Relaxed structures from a DFT study of SiH2Cl2 adsorbed on bare TiN(100)

They can include metastable forms and reference structures, such as a clean host or a free molecule. Learned potentials proposed many of the starting structures, and made any amorphous part.

A slab (Cl2H2N52SiTi52), relaxed in r2SCAN+rVV10 with the first 52 atoms held:
109
Lattice="10.77 0 0 0 10.77 0 0 0 27" pbc="T T F"
N 0 0 5
Ti 2.071 0.414 5
N 4.142 0.828 5
Ti 6.213 1.243 5
N 8.285 1.657 5
Ti 10.356 2.071 5
N 1.657 2.485 5
Ti 3.728 2.9 5
N 5.799 3.314 5
Ti 7.87 3.728 5
N 9.941 4.142 5
Ti 1.243 4.557 5
N 3.314 4.971 5
Ti 5.385 5.385 5
N 7.456 5.799 5
Ti 9.527 6.213 5
N 0.828 6.628 5
Ti 2.9 7.042 5
N 4.971 7.456 5
Ti 7.042 7.87 5
N 9.113 8.285 5
Ti 0.414 8.699 5
N 2.485 9.113 5
Ti 4.557 9.527 5
N 6.628 9.941 5
Ti 8.699 10.356 5
Ti 0 0 7.112
N 2.071 0.414 7.112
Ti 4.142 0.828 7.112
N 6.213 1.243 7.112
Ti 8.285 1.657 7.112
N 10.356 2.071 7.112
Ti 1.657 2.485 7.112
N 3.728 2.9 7.112
Ti 5.799 3.314 7.112
N 7.87 3.728 7.112
Ti 9.941 4.142 7.112
N 1.243 4.557 7.112
Ti 3.314 4.971 7.112
N 5.385 5.385 7.112
Ti 7.456 5.799 7.112
N 9.527 6.213 7.112
Ti 0.828 6.628 7.112
N 2.9 7.042 7.112
Ti 4.971 7.456 7.112
N 7.042 7.87 7.112
Ti 9.113 8.285 7.112
N 0.414 8.699 7.112
Ti 2.485 9.113 7.112
N 4.557 9.527 7.112
Ti 6.628 9.941 7.112
N 8.699 10.356 7.112
Ti 2.059 0.393 9.231
N 4.139 0.826 9.236
Ti 6.215 1.25 9.21
N 8.285 1.655 9.233
Ti 10.356 2.052 9.224
N 1.658 2.487 9.234
Ti 3.737 2.896 9.211
N 5.799 3.314 9.232
Ti 7.861 3.732 9.211
N 9.941 4.141 9.234
Ti 1.242 4.576 9.224
N 3.314 4.972 9.233
Ti 5.383 5.378 9.211
N 7.46 5.802 9.236
Ti 9.539 6.234 9.231
N 0.826 6.629 9.237
Ti 2.878 7.049 9.233
N 4.971 7.456 9.237
Ti 7.057 7.87 9.227
N 9.115 8.289 9.249
N 2.484 9.109 9.249
Ti 4.542 9.528 9.227
N 6.628 9.941 9.237
Ti 8.72 10.348 9.233
N 0.003 10.769 9.237
Ti 0.414 8.699 9.277
Ti 4.14 0.842 11.226
Ti 8.264 1.656 11.224
Ti 1.67 2.511 11.222
Ti 5.799 3.314 11.226
Ti 9.928 4.116 11.222
Ti 3.334 4.972 11.224
Ti 7.459 5.786 11.226
Ti 4.995 7.448 11.227
Ti 6.604 9.95 11.227
Ti 10.755 0.135 11.284
Ti 0.844 6.493 11.285
Ti 9.012 8.277 11.275
Ti 2.587 9.121 11.275
N 2.082 0.425 11.351
N 6.212 1.252 11.373
N 10.345 2.1 11.372
N 3.738 2.899 11.371
N 7.86 3.729 11.371
N 1.254 4.528 11.372
N 5.387 5.376 11.373
N 9.516 6.202 11.351
N 2.914 7.032 11.353
N 7.031 7.864 11.396
N 0.415 8.699 11.45
N 4.568 9.534 11.396
N 8.684 10.366 11.353
Si 0.415 8.699 13.184
H 9.695 8.406 13.421
H 1.905 8.992 13.421
Cl 0.82 6.645 13.919
Cl 0.009 10.752 13.919

A slab (Cl2H2N52SiTi52), relaxed in r2SCAN+rVV10 with the first 52 atoms held:
109
Lattice="10.77 0 0 0 10.77 0 0 0 27" pbc="T T F"
N 0 0 5
Ti 2.071 0.414 5
N 4.142 0.828 5
Ti 6.213 1.243 5
N 8.285 1.657 5
Ti 10.356 2.071 5
N 1.657 2.485 5
Ti 3.728 2.9 5
N 5.799 3.314 5
Ti 7.87 3.728 5
N 9.941 4.142 5
Ti 1.243 4.557 5
N 3.314 4.971 5
Ti 5.385 5.385 5
N 7.456 5.799 5
Ti 9.527 6.213 5
N 0.828 6.628 5
Ti 2.9 7.042 5
N 4.971 7.456 5
Ti 7.042 7.87 5
N 9.113 8.285 5
Ti 0.414 8.699 5
N 2.485 9.113 5
Ti 4.557 9.527 5
N 6.628 9.941 5
Ti 8.699 10.356 5
Ti 0 0 7.112
N 2.071 0.414 7.112
Ti 4.142 0.828 7.112
N 6.213 1.243 7.112
Ti 8.285 1.657 7.112
N 10.356 2.071 7.112
Ti 1.657 2.485 7.112
N 3.728 2.9 7.112
Ti 5.799 3.314 7.112
N 7.87 3.728 7.112
Ti 9.941 4.142 7.112
N 1.243 4.557 7.112
Ti 3.314 4.971 7.112
N 5.385 5.385 7.112
Ti 7.456 5.799 7.112
N 9.527 6.213 7.112
Ti 0.828 6.628 7.112
N 2.9 7.042 7.112
Ti 4.971 7.456 7.112
N 7.042 7.87 7.112
Ti 9.113 8.285 7.112
N 0.414 8.699 7.112
Ti 2.485 9.113 7.112
N 4.557 9.527 7.112
Ti 6.628 9.941 7.112
N 8.699 10.356 7.112
Ti 2.055 0.401 9.222
N 4.14 0.829 9.232
Ti 6.219 1.252 9.21
N 8.288 1.653 9.235
Ti 10.357 2.046 9.222
N 1.658 2.488 9.234
Ti 3.738 2.901 9.211
N 5.8 3.314 9.231
Ti 7.862 3.729 9.21
N 9.941 4.139 9.235
Ti 1.243 4.572 9.224
N 3.312 4.973 9.235
Ti 5.382 5.377 9.211
N 7.459 5.8 9.233
Ti 9.54 6.235 9.228
N 0.824 6.632 9.232
Ti 2.875 7.044 9.232
N 4.971 7.456 9.235
Ti 7.06 7.871 9.228
N 9.114 8.288 9.246
N 2.484 9.111 9.241
Ti 4.548 9.529 9.22
N 6.629 9.943 9.236
Ti 8.725 10.346 9.233
Ti 0.409 8.702 9.277
N 0.004 10.764 9.258
Ti 4.144 0.849 11.219
Ti 8.27 1.653 11.227
Ti 1.668 2.51 11.224
Ti 5.802 3.315 11.226
Ti 9.93 4.116 11.22
Ti 3.33 4.974 11.226
Ti 7.458 5.78 11.221
Ti 4.993 7.446 11.223
Ti 2.602 9.134 11.235
Ti 6.602 9.955 11.224
Ti 10.763 0.125 11.341
N 2.096 0.424 11.338
N 9.515 6.198 11.336
Ti 0.836 6.508 11.274
Ti 8.987 8.275 11.282
N 8.679 10.363 11.346
N 6.213 1.252 11.372
N 10.348 2.096 11.363
N 3.738 2.902 11.37
N 7.862 3.728 11.371
N 1.25 4.539 11.387
N 5.385 5.378 11.373
N 2.912 7.043 11.371
N 7.023 7.863 11.382
N 4.566 9.536 11.385
N 0.426 8.706 11.57
H 0.709 6.846 13.212
Si 0.458 8.394 13.27
Cl 0.062 0.028 13.816
Cl 9.268 8.079 14.029
H 1.657 8.656 14.101

A slab (Cl2H2N52SiTi52), relaxed in r2SCAN+rVV10 with the first 52 atoms held:
109
Lattice="10.77 0 0 0 10.77 0 0 0 27" pbc="T T F"
N 0 0 5
Ti 2.071 0.414 5
N 4.142 0.828 5
Ti 6.213 1.243 5
N 8.285 1.657 5
Ti 10.356 2.071 5
N 1.657 2.485 5
Ti 3.728 2.9 5
N 5.799 3.314 5
Ti 7.87 3.728 5
N 9.941 4.142 5
Ti 1.243 4.557 5
N 3.314 4.971 5
Ti 5.385 5.385 5
N 7.456 5.799 5
Ti 9.527 6.213 5
N 0.828 6.628 5
Ti 2.9 7.042 5
N 4.971 7.456 5
Ti 7.042 7.87 5
N 9.113 8.285 5
Ti 0.414 8.699 5
N 2.485 9.113 5
Ti 4.557 9.527 5
N 6.628 9.941 5
Ti 8.699 10.356 5
Ti 0 0 7.112
N 2.071 0.414 7.112
Ti 4.142 0.828 7.112
N 6.213 1.243 7.112
Ti 8.285 1.657 7.112
N 10.356 2.071 7.112
Ti 1.657 2.485 7.112
N 3.728 2.9 7.112
Ti 5.799 3.314 7.112
N 7.87 3.728 7.112
Ti 9.941 4.142 7.112
N 1.243 4.557 7.112
Ti 3.314 4.971 7.112
N 5.385 5.385 7.112
Ti 7.456 5.799 7.112
N 9.527 6.213 7.112
Ti 0.828 6.628 7.112
N 2.9 7.042 7.112
Ti 4.971 7.456 7.112
N 7.042 7.87 7.112
Ti 9.113 8.285 7.112
N 0.414 8.699 7.112
Ti 2.485 9.113 7.112
N 4.557 9.527 7.112
Ti 6.628 9.941 7.112
N 8.699 10.356 7.112
Ti 2.053 0.413 9.228
N 4.142 0.829 9.235
Ti 6.238 1.241 9.232
N 8.289 1.653 9.232
Ti 10.344 2.05 9.228
N 1.654 2.485 9.233
Ti 3.731 2.908 9.21
N 5.801 3.312 9.235
Ti 7.87 3.712 9.224
N 9.942 4.146 9.235
Ti 1.251 4.556 9.21
N 3.313 4.97 9.231
Ti 5.375 5.384 9.212
N 7.456 5.797 9.234
Ti 9.526 6.239 9.222
N 0.825 6.631 9.235
Ti 2.894 7.032 9.21
N 4.973 7.455 9.232
Ti 7.059 7.883 9.223
Ti 0.389 8.709 9.233
N 2.484 9.112 9.236
Ti 4.566 9.525 9.22
N 6.63 9.944 9.24
N 10.769 10.767 9.246
N 9.109 8.291 9.258
Ti 8.704 10.353 9.278
Ti 4.12 0.839 11.223
Ti 1.655 2.504 11.221
Ti 5.783 3.31 11.226
Ti 9.953 4.169 11.22
Ti 3.312 4.97 11.226
Ti 7.445 5.774 11.224
Ti 0.843 6.632 11.227
Ti 4.969 7.435 11.219
Ti 2.511 9.099 11.224
Ti 6.512 9.921 11.234
Ti 0.126 0.01 11.282
Ti 8.278 1.776 11.274
N 10.369 2.087 11.335
N 7.017 7.86 11.338
Ti 9.121 8.16 11.341
N 0.434 8.691 11.346
N 2.09 0.422 11.381
N 6.201 1.242 11.372
N 3.728 2.907 11.373
N 7.863 3.746 11.387
N 1.251 4.557 11.37
N 5.375 5.382 11.37
N 9.535 6.189 11.363
N 2.901 7.032 11.372
N 4.548 9.518 11.384
N 8.687 10.348 11.571
H 8.413 1.438 13.211
Si 8.66 10.658 13.273
Cl 9.049 8.262 13.816
Cl 10.624 0.207 14.025
H 7.465 10.406 14.113

A slab (Cl2H2N52SiTi52), relaxed in r2SCAN+rVV10 with the first 52 atoms held:
109
Lattice="10.77 0 0 0 10.77 0 0 0 27" pbc="T T F"
N 0 0 5
Ti 2.071 0.414 5
N 4.142 0.828 5
Ti 6.213 1.243 5
N 8.285 1.657 5
Ti 10.356 2.071 5
N 1.657 2.485 5
Ti 3.728 2.9 5
N 5.799 3.314 5
Ti 7.87 3.728 5
N 9.941 4.142 5
Ti 1.243 4.557 5
N 3.314 4.971 5
Ti 5.385 5.385 5
N 7.456 5.799 5
Ti 9.527 6.213 5
N 0.828 6.628 5
Ti 2.9 7.042 5
N 4.971 7.456 5
Ti 7.042 7.87 5
N 9.113 8.285 5
Ti 0.414 8.699 5
N 2.485 9.113 5
Ti 4.557 9.527 5
N 6.628 9.941 5
Ti 8.699 10.356 5
Ti 0 0 7.112
N 2.071 0.414 7.112
Ti 4.142 0.828 7.112
N 6.213 1.243 7.112
Ti 8.285 1.657 7.112
N 10.356 2.071 7.112
Ti 1.657 2.485 7.112
N 3.728 2.9 7.112
Ti 5.799 3.314 7.112
N 7.87 3.728 7.112
Ti 9.941 4.142 7.112
N 1.243 4.557 7.112
Ti 3.314 4.971 7.112
N 5.385 5.385 7.112
Ti 7.456 5.799 7.112
N 9.527 6.213 7.112
Ti 0.828 6.628 7.112
N 2.9 7.042 7.112
Ti 4.971 7.456 7.112
N 7.042 7.87 7.112
Ti 9.113 8.285 7.112
N 0.414 8.699 7.112
Ti 2.485 9.113 7.112
N 4.557 9.527 7.112
Ti 6.628 9.941 7.112
N 8.699 10.356 7.112
Ti 2.1 0.419 9.22
Ti 6.193 1.22 9.227
N 8.28 1.652 9.245
Ti 10.362 2.069 9.222
N 1.659 2.484 9.242
Ti 3.732 2.877 9.223
N 5.801 3.309 9.243
Ti 7.872 3.725 9.22
N 9.941 4.144 9.239
Ti 1.243 4.557 9.226
N 3.315 4.968 9.24
Ti 5.384 5.385 9.222
N 7.454 5.803 9.242
Ti 9.525 6.227 9.231
N 0.827 6.63 9.241
Ti 2.896 7.048 9.22
N 4.971 7.463 9.245
Ti 7.05 7.894 9.231
Ti 0.395 8.697 9.229
N 2.486 9.116 9.243
Ti 4.575 9.554 9.226
N 6.627 9.941 9.233
Ti 8.674 10.339 9.227
N 0 10.769 9.243
N 4.144 0.828 9.273
N 9.111 8.286 9.253
Ti 8.29 1.662 11.232
Ti 1.66 2.48 11.237
Ti 5.798 3.31 11.236
Ti 9.94 4.141 11.232
Ti 3.316 4.977 11.229
Ti 7.453 5.795 11.233
Ti 0.831 6.632 11.236
Ti 4.966 7.452 11.233
Ti 2.488 9.12 11.234
Ti 10.767 10.767 11.23
N 2.058 0.412 11.332
N 6.223 1.254 11.334
N 3.724 2.916 11.334
N 7.032 7.85 11.323
Ti 9.115 8.282 11.331
N 4.552 9.515 11.334
N 8.712 10.372 11.323
N 10.358 2.07 11.375
N 7.872 3.727 11.374
N 1.244 4.557 11.374
N 5.383 5.385 11.375
N 9.529 6.203 11.364
N 2.898 7.043 11.374
N 0.421 8.702 11.363
Ti 6.62 9.947 11.357
Ti 4.141 0.83 11.469
Cl 4.129 0.84 13.814
Cl 8.888 8.428 13.918
Si 7.023 9.678 13.937
H 6.201 8.808 14.835
H 7.512 10.767 14.839

A slab (Cl2H2N52SiTi52), relaxed in rev-vdW-DF2 with the first 52 atoms held:
109
Lattice="10.7851 0 0 0 10.7851 0 0 0 27.0378" pbc="T T F"
N 0 0 5.007
Ti 2.074 0.415 5.007
N 4.148 0.829 5.007
Ti 6.222 1.245 5.007
N 8.297 1.659 5.007
Ti 10.37 2.074 5.007
N 1.659 2.489 5.007
Ti 3.733 2.904 5.007
N 5.807 3.319 5.007
Ti 7.881 3.733 5.007
N 9.955 4.148 5.007
Ti 1.245 4.563 5.007
N 3.319 4.978 5.007
Ti 5.393 5.393 5.007
N 7.466 5.807 5.007
Ti 9.54 6.222 5.007
N 0.829 6.637 5.007
Ti 2.904 7.052 5.007
N 4.978 7.466 5.007
Ti 7.052 7.881 5.007
N 9.126 8.297 5.007
Ti 0.415 8.711 5.007
N 2.489 9.126 5.007
Ti 4.563 9.54 5.007
N 6.637 9.955 5.007
Ti 8.711 10.37 5.007
Ti 0 0 7.122
N 2.074 0.415 7.122
Ti 4.148 0.829 7.122
N 6.222 1.245 7.122
Ti 8.297 1.659 7.122
N 10.37 2.074 7.122
Ti 1.659 2.489 7.122
N 3.733 2.904 7.122
Ti 5.807 3.319 7.122
N 7.881 3.733 7.122
Ti 9.955 4.148 7.122
N 1.245 4.563 7.122
Ti 3.319 4.978 7.122
N 5.393 5.393 7.122
Ti 7.466 5.807 7.122
N 9.54 6.222 7.122
Ti 0.829 6.637 7.122
N 2.904 7.052 7.122
Ti 4.978 7.466 7.122
N 7.052 7.881 7.122
Ti 9.126 8.297 7.122
N 0.415 8.711 7.122
Ti 2.489 9.126 7.122
N 4.563 9.54 7.122
Ti 6.637 9.955 7.122
N 8.711 10.37 7.122
N 0.002 -0.001 9.248
Ti 2.062 0.395 9.24
N 4.145 0.827 9.249
Ti 6.223 1.251 9.22
N 8.296 1.658 9.247
Ti 10.371 2.055 9.233
N 1.66 2.49 9.247
Ti 3.741 2.901 9.22
N 5.807 3.318 9.246
Ti 7.873 3.736 9.221
N 9.954 4.147 9.247
Ti 1.243 4.582 9.232
N 3.318 4.979 9.247
Ti 5.391 5.386 9.22
N 7.47 5.81 9.249
Ti 9.553 6.242 9.24
N 0.827 6.638 9.248
Ti 2.882 7.058 9.242
Ti 7.066 7.882 9.235
Ti 4.55 9.54 9.235
Ti 8.732 10.364 9.243
N 4.978 7.466 9.251
N 9.127 8.3 9.26
Ti 0.415 8.711 9.289
N 2.488 9.122 9.26
N 6.637 9.956 9.251
Ti 4.147 0.843 11.24
Ti 8.276 1.659 11.238
Ti 1.673 2.513 11.236
Ti 5.807 3.319 11.241
Ti 9.942 4.124 11.236
Ti 3.339 4.978 11.238
Ti 7.468 5.794 11.24
Ti 5 7.458 11.241
Ti 6.615 9.964 11.241
Ti 10.769 0.13 11.298
Ti 0.846 6.507 11.299
Ti 9.027 8.287 11.285
Ti 2.588 9.135 11.285
N 2.085 0.425 11.368
N 6.221 1.253 11.388
N 10.36 2.102 11.384
N 3.743 2.903 11.386
N 7.872 3.734 11.386
N 1.255 4.535 11.384
N 5.394 5.385 11.388
N 9.529 6.212 11.367
N 2.918 7.043 11.369
N 7.041 7.875 11.408
N 4.574 9.547 11.408
N 8.697 10.379 11.369
N 0.415 8.711 11.469
Si 0.416 8.711 13.217
H 9.707 8.416 13.467
H 1.909 9.006 13.468
Cl 0.001 0.014 13.925
Cl 0.829 6.622 13.925

A slab (Cl2H2N52SiTi52), relaxed in vdW-DF2 with the first 52 atoms held:
109
Lattice="11.0371 0 0 0 11.0371 0 0 0 27.6696" pbc="T T F"
N 0 0 5.124
Ti 2.122 0.424 5.124
N 4.245 0.849 5.124
Ti 6.367 1.274 5.124
N 8.491 1.698 5.124
Ti 10.613 2.122 5.124
N 1.698 2.547 5.124
Ti 3.821 2.972 5.124
N 5.943 3.396 5.124
Ti 8.065 3.821 5.124
N 10.188 4.245 5.124
Ti 1.274 4.67 5.124
N 3.396 5.094 5.124
Ti 5.519 5.519 5.124
N 7.641 5.943 5.124
Ti 9.763 6.367 5.124
N 0.849 6.792 5.124
Ti 2.972 7.217 5.124
N 5.094 7.641 5.124
Ti 7.217 8.065 5.124
N 9.339 8.491 5.124
Ti 0.424 8.915 5.124
N 2.547 9.339 5.124
Ti 4.67 9.763 5.124
N 6.792 10.188 5.124
Ti 8.915 10.613 5.124
Ti 0 0 7.288
N 2.122 0.424 7.288
Ti 4.245 0.849 7.288
N 6.367 1.274 7.288
Ti 8.491 1.698 7.288
N 10.613 2.122 7.288
Ti 1.698 2.547 7.288
N 3.821 2.972 7.288
Ti 5.943 3.396 7.288
N 8.065 3.821 7.288
Ti 10.188 4.245 7.288
N 1.274 4.67 7.288
Ti 3.396 5.094 7.288
N 5.519 5.519 7.288
Ti 7.641 5.943 7.288
N 9.763 6.367 7.288
Ti 0.849 6.792 7.288
N 2.972 7.217 7.288
Ti 5.094 7.641 7.288
N 7.217 8.065 7.288
Ti 9.339 8.491 7.288
N 0.424 8.915 7.288
Ti 2.547 9.339 7.288
N 4.67 9.763 7.288
Ti 6.792 10.188 7.288
N 8.915 10.613 7.288
Ti 6.369 1.28 9.434
Ti 10.616 2.093 9.447
Ti 3.829 2.97 9.435
Ti 8.057 3.822 9.436
Ti 1.271 4.699 9.447
Ti 5.517 5.511 9.435
Ti 7.232 8.065 9.448
Ti 0.424 8.915 9.376
Ti 4.655 9.764 9.448
Ti 2.094 0.401 9.463
N 4.238 0.847 9.474
N 8.491 1.695 9.472
N 1.699 2.551 9.472
N 5.943 3.396 9.469
N 10.188 4.241 9.472
N 3.396 5.097 9.472
N 7.648 5.945 9.474
Ti 9.792 6.391 9.463
N 0.845 6.807 9.502
Ti 2.935 7.22 9.467
N 5.096 7.641 9.477
N 9.351 8.496 9.498
N 2.535 9.334 9.498
N 6.791 10.188 9.477
Ti 8.951 10.61 9.467
N 0.004 11.022 9.502
Ti 4.238 0.87 11.505
Ti 8.461 1.692 11.506
Ti 1.718 2.58 11.501
Ti 5.943 3.396 11.509
Ti 10.168 4.212 11.501
Ti 3.425 5.1 11.506
Ti 7.649 5.922 11.505
Ti 5.123 7.627 11.507
Ti 9.236 8.485 11.542
Ti 2.651 9.344 11.542
Ti 6.764 10.202 11.507
Ti 11.027 0.145 11.649
N 2.138 0.433 11.622
N 6.363 1.28 11.641
N 10.603 2.147 11.618
N 3.83 2.973 11.638
N 8.056 3.82 11.638
N 1.283 4.645 11.618
N 5.523 5.512 11.641
N 9.748 6.359 11.622
Ti 0.859 6.647 11.649
N 2.993 7.213 11.623
N 8.893 10.616 11.623
N 7.224 8.065 11.657
N 4.663 9.764 11.657
N 0.425 8.914 12.147
Si 0.425 8.914 13.894
Cl 10.988 0.264 14.21
Cl 0.898 6.527 14.21
H 10.183 8.661 14.58
H 1.704 9.168 14.581

A slab (Cl2H2N52SiTi52), relaxed in rev-vdW-DF2 with the first 52 atoms held:
109
Lattice="10.7851 0 0 0 10.7851 0 0 0 27.0378" pbc="T T F"
N 0 0 5.007
Ti 2.074 0.415 5.007
N 4.148 0.829 5.007
Ti 6.222 1.245 5.007
N 8.297 1.659 5.007
Ti 10.37 2.074 5.007
N 1.659 2.489 5.007
Ti 3.733 2.904 5.007
N 5.807 3.319 5.007
Ti 7.881 3.733 5.007
N 9.955 4.148 5.007
Ti 1.245 4.563 5.007
N 3.319 4.978 5.007
Ti 5.393 5.393 5.007
N 7.466 5.807 5.007
Ti 9.54 6.222 5.007
N 0.829 6.637 5.007
Ti 2.904 7.052 5.007
N 4.978 7.466 5.007
Ti 7.052 7.881 5.007
N 9.126 8.297 5.007
Ti 0.415 8.711 5.007
N 2.489 9.126 5.007
Ti 4.563 9.54 5.007
N 6.637 9.955 5.007
Ti 8.711 10.37 5.007
Ti 0 0 7.122
N 2.074 0.415 7.122
Ti 4.148 0.829 7.122
N 6.222 1.245 7.122
Ti 8.297 1.659 7.122
N 10.37 2.074 7.122
Ti 1.659 2.489 7.122
N 3.733 2.904 7.122
Ti 5.807 3.319 7.122
N 7.881 3.733 7.122
Ti 9.955 4.148 7.122
N 1.245 4.563 7.122
Ti 3.319 4.978 7.122
N 5.393 5.393 7.122
Ti 7.466 5.807 7.122
N 9.54 6.222 7.122
Ti 0.829 6.637 7.122
N 2.904 7.052 7.122
Ti 4.978 7.466 7.122
N 7.052 7.881 7.122
Ti 9.126 8.297 7.122
N 0.415 8.711 7.122
Ti 2.489 9.126 7.122
N 4.563 9.54 7.122
Ti 6.637 9.955 7.122
N 8.711 10.37 7.122
Ti 2.103 0.42 9.23
Ti 6.201 1.221 9.237
Ti 10.375 2.072 9.23
Ti 3.737 2.881 9.232
Ti 7.883 3.731 9.229
Ti 1.245 4.564 9.234
Ti 5.392 5.392 9.23
Ti 9.538 6.236 9.239
Ti 2.9 7.057 9.228
Ti 7.061 7.905 9.241
Ti 0.395 8.708 9.238
Ti 4.581 9.568 9.235
N 6.637 9.955 9.243
Ti 8.687 10.352 9.238
N 4.149 0.829 9.284
N 8.292 1.654 9.258
N 1.661 2.487 9.255
N 5.809 3.314 9.256
N 9.954 4.15 9.252
N 3.32 4.975 9.253
N 7.465 5.811 9.255
N 0.829 6.639 9.254
N 4.978 7.473 9.258
N 9.123 8.297 9.264
N 2.49 9.128 9.256
N 0 10.784 9.256
Ti 8.302 1.664 11.246
Ti 5.807 3.315 11.249
Ti 9.954 4.147 11.245
Ti 3.321 4.983 11.243
Ti 7.463 5.805 11.247
Ti 0.833 6.64 11.25
Ti 4.973 7.463 11.246
Ti 2.49 9.132 11.248
Ti 10.781 10.782 11.243
N 2.061 0.412 11.348
Ti 1.661 2.485 11.251
N 7.042 7.861 11.342
Ti 9.129 8.293 11.345
N 8.723 10.387 11.341
N 6.232 1.256 11.351
N 10.372 2.073 11.389
N 3.73 2.92 11.35
N 7.883 3.732 11.388
N 1.245 4.563 11.389
N 5.39 5.393 11.389
N 9.543 6.212 11.379
N 2.902 7.053 11.389
N 0.421 8.714 11.377
N 4.558 9.527 11.351
Ti 6.63 9.96 11.358
Ti 4.146 0.831 11.478
Cl 4.139 0.84 13.828
Cl 8.909 8.435 13.927
Si 7.022 9.697 13.946
H 7.526 0.001 14.857
H 6.206 8.813 14.853

A slab (Cl2H2N52SiTi52), relaxed in vdW-DF2 with the first 52 atoms held:
109
Lattice="11.0371 0 0 0 11.0371 0 0 0 27.6696" pbc="T T F"
N 0 0 5.124
Ti 2.122 0.424 5.124
N 4.245 0.849 5.124
Ti 6.367 1.274 5.124
N 8.491 1.698 5.124
Ti 10.613 2.122 5.124
N 1.698 2.547 5.124
Ti 3.821 2.972 5.124
N 5.943 3.396 5.124
Ti 8.065 3.821 5.124
N 10.188 4.245 5.124
Ti 1.274 4.67 5.124
N 3.396 5.094 5.124
Ti 5.519 5.519 5.124
N 7.641 5.943 5.124
Ti 9.763 6.367 5.124
N 0.849 6.792 5.124
Ti 2.972 7.217 5.124
N 5.094 7.641 5.124
Ti 7.217 8.065 5.124
N 9.339 8.491 5.124
Ti 0.424 8.915 5.124
N 2.547 9.339 5.124
Ti 4.67 9.763 5.124
N 6.792 10.188 5.124
Ti 8.915 10.613 5.124
Ti 0 0 7.288
N 2.122 0.424 7.288
Ti 4.245 0.849 7.288
N 6.367 1.274 7.288
Ti 8.491 1.698 7.288
N 10.613 2.122 7.288
Ti 1.698 2.547 7.288
N 3.821 2.972 7.288
Ti 5.943 3.396 7.288
N 8.065 3.821 7.288
Ti 10.188 4.245 7.288
N 1.274 4.67 7.288
Ti 3.396 5.094 7.288
N 5.519 5.519 7.288
Ti 7.641 5.943 7.288
N 9.763 6.367 7.288
Ti 0.849 6.792 7.288
N 2.972 7.217 7.288
Ti 5.094 7.641 7.288
N 7.217 8.065 7.288
Ti 9.339 8.491 7.288
N 0.424 8.915 7.288
Ti 2.547 9.339 7.288
N 4.67 9.763 7.288
Ti 6.792 10.188 7.288
N 8.915 10.613 7.288
Ti 10.621 2.118 9.445
Ti 8.067 3.817 9.444
Ti 5.517 5.517 9.446
Ti 2.966 7.225 9.443
Ti 2.164 0.43 9.451
N 4.247 0.848 9.502
Ti 6.338 1.241 9.463
N 8.486 1.693 9.484
N 1.7 2.545 9.479
Ti 3.826 2.939 9.454
N 5.946 3.391 9.482
N 10.187 4.246 9.479
Ti 1.274 4.67 9.451
N 3.398 5.091 9.48
N 7.638 5.946 9.481
Ti 9.76 6.387 9.46
N 0.848 6.795 9.48
N 5.094 7.648 9.484
Ti 7.23 8.097 9.467
N 9.336 8.491 9.489
Ti 0.397 8.912 9.458
N 2.548 9.342 9.483
Ti 4.696 9.801 9.461
N 6.792 10.188 9.468
Ti 8.881 10.588 9.463
N 0.001 11.036 9.483
Ti 8.501 1.708 11.51
Ti 1.697 2.544 11.518
Ti 5.944 3.391 11.516
Ti 10.185 4.247 11.513
Ti 3.399 5.099 11.51
Ti 7.634 5.936 11.513
Ti 0.857 6.794 11.518
Ti 5.087 7.633 11.511
Ti 2.548 9.345 11.514
Ti 11.034 11.035 11.509
N 2.111 0.422 11.605
N 6.376 1.283 11.614
N 10.614 2.123 11.643
N 3.817 2.986 11.606
N 8.067 3.819 11.643
N 1.275 4.67 11.642
N 5.516 5.518 11.644
N 9.766 6.356 11.633
N 2.97 7.216 11.643
N 7.204 8.043 11.595
Ti 9.349 8.48 11.629
N 0.432 8.918 11.633
N 4.666 9.752 11.615
N 8.928 10.633 11.595
Ti 6.783 10.196 11.668
Ti 4.237 0.852 11.797
Cl 4.209 0.875 14.177
Cl 9.121 8.626 14.271
Si 7.186 9.923 14.307
H 6.382 9.04 15.209
H 7.696 11 15.212
